Relaxed structures: F-43m CdS(110) on Pnma CaSnO3(001)

2 cells of CdS(110) on 1 of CaSnO3(001), with [001] along [100]; the film is strained by −3.1% and −4.9% in the plane and +4.2% along its normal. The learned potential PET-MAD placed the film on the substrate, for up to three pairs of terminations. DFT then relaxed up to 6 Å on each side of the interface, with the rest of the substrate held and the rest of the film rigid, and the same atoms of each slab alone.

The interface (14 Ca, 22 Cd, 42 O, 22 S and 14 Sn atoms), relaxed in r2SCAN+rVV10:
114
Lattice="5.6828 0 0 0 7.8854 0 0 0 56" pbc="T T F"
O 1.856 0.077 7.208
O 1.857 3.865 7.209
O 5.346 5.914 7.423
Ca 2.968 5.916 7.689
Ca 2.935 1.973 7.958
O 5.314 1.972 8.219
Sn 0.146 4.022 8.152
Sn 0.145 7.806 8.15
O 3.999 4.301 9.136
O 4.001 7.527 9.136
O 1.009 4.285 9.948
O 1.01 7.541 9.947
O 2.567 1.97 10.229
Sn 2.828 3.944 10.822
Ca 5.336 5.914 10.835
Sn 2.829 7.883 10.822
Ca 0.265 1.972 10.917
O 3.052 5.915 11.396
O 4.504 0.44 11.948
O 4.503 3.503 11.949
O 1.7 0.425 12.516
O 1.7 3.517 12.516
O 0.218 5.914 13.033
Ca 3.147 1.971 13.525
Sn 0 0 13.603
Sn 0 3.943 13.603
Ca 2.535 5.914 13.68
O 5.465 1.971 14.172
O 3.982 4.368 14.69
O 3.982 7.46 14.69
O 1.141 4.368 15.271
O 1.141 7.46 15.271
O 2.624 1.971 15.788
Ca 5.377 5.914 16.28
Sn 2.841 0 16.358
Ca 0.306 1.971 16.435
Sn 2.841 3.943 16.358
O 3.059 5.914 16.928
O 4.542 0.425 17.445
O 4.542 3.517 17.445
O 1.7 0.425 18.026
O 1.7 3.517 18.026
O 0.218 5.914 18.543
Ca 3.147 1.971 19.035
Sn 0 0 19.113
Sn 0 3.943 19.113
Ca 2.535 5.914 19.19
O 5.465 1.971 19.683
O 3.982 4.368 20.2
O 3.982 7.46 20.2
O 1.172 4.363 20.782
O 1.172 7.465 20.782
O 2.631 1.971 21.308
Ca 5.38 5.914 21.753
Sn 2.859 0.007 21.893
Ca 0.338 1.971 21.886
Sn 2.859 3.936 21.893
O 3.079 5.914 22.473
O 4.673 0.321 22.767
O 4.673 3.62 22.767
O 1.778 0.46 23.637
O 1.777 3.482 23.636
O 0.407 5.913 24.069
Sn 5.643 3.945 24.495
Sn 5.643 7.882 24.495
Ca 2.654 5.914 24.755
Ca 2.934 1.973 25.06
O 5.336 1.97 25.054
O 4.072 4.349 25.628
O 4.074 7.477 25.629
S 1.288 4.059 26.939
S 1.288 7.766 26.938
Cd 5.005 5.913 27.034
Cd 5.599 1.97 27.316
S 3.958 1.967 29.161
Cd 2.459 3.996 29.161
Cd 2.458 7.824 29.161
S 4.032 5.91 29.32
S 1.175 0.031 31.332
Cd 5.245 1.96 31.329
S 1.175 3.889 31.331
Cd 5.386 5.902 31.422
S 3.998 1.957 33.503
Cd 2.449 3.927 33.504
S 3.998 5.9 33.503
Cd 2.449 7.87 33.504
Cd 5.291 1.956 35.664
S 1.157 3.928 35.663
Cd 5.291 5.899 35.664
S 1.157 7.871 35.663
S 3.998 1.957 37.823
Cd 2.449 3.927 37.824
S 3.998 5.9 37.823
Cd 2.449 7.87 37.824
Cd 5.291 1.956 39.984
S 1.157 3.928 39.983
Cd 5.291 5.899 39.984
S 1.157 7.871 39.983
S 3.998 1.957 42.143
Cd 2.449 3.927 42.144
S 3.998 5.9 42.143
Cd 2.449 7.87 42.144
Cd 5.343 1.964 44.245
Cd 5.343 5.907 44.245
S 1.208 3.937 44.34
S 1.208 7.88 44.34
S 3.995 1.977 46.369
S 3.995 5.92 46.369
Cd 2.45 0.005 46.583
Cd 2.45 3.948 46.583
Cd 0.047 1.979 48.103
Cd 0.047 5.922 48.103
S 1.305 0.008 48.802
S 1.305 3.95 48.802

The strained slab of F-43m CdS(110) alone (22 Cd and 22 S atoms), relaxed in r2SCAN+rVV10:
44
Lattice="5.6828 0 0 0 7.8854 0 0 0 35.84" pbc="T T F"
S 1.311 3.937 6.942
S 1.31 7.881 6.942
Cd 0.05 1.967 7.641
Cd 0.051 5.91 7.641
Cd 2.453 3.935 9.161
Cd 2.453 7.879 9.16
S 3.998 1.965 9.376
S 3.999 5.908 9.374
S 1.213 3.925 11.405
S 1.214 7.867 11.405
Cd 5.348 1.952 11.497
Cd 5.347 5.895 11.497
S 4.003 1.944 13.599
Cd 2.454 3.915 13.6
S 4.003 5.887 13.599
Cd 2.454 7.857 13.6
Cd 5.295 1.943 15.76
S 1.161 3.916 15.76
Cd 5.295 5.886 15.76
S 1.161 7.858 15.76
S 4.003 1.944 17.919
Cd 2.454 3.915 17.92
S 4.003 5.887 17.919
Cd 2.454 7.857 17.92
Cd 5.295 1.943 20.081
S 1.161 3.916 20.08
Cd 5.295 5.886 20.081
S 1.161 7.858 20.08
S 4.003 1.944 22.24
Cd 2.454 3.915 22.241
S 4.003 5.887 22.24
Cd 2.454 7.857 22.241
Cd 5.347 1.952 24.342
Cd 5.347 5.894 24.342
S 1.213 3.925 24.437
S 1.213 7.867 24.437
S 3.999 1.964 26.465
S 3.999 5.907 26.465
Cd 2.454 3.935 26.68
Cd 2.454 7.878 26.68
Cd 0.051 1.967 28.199
Cd 0.051 5.909 28.199
S 1.31 3.937 28.898
S 1.31 7.88 28.898
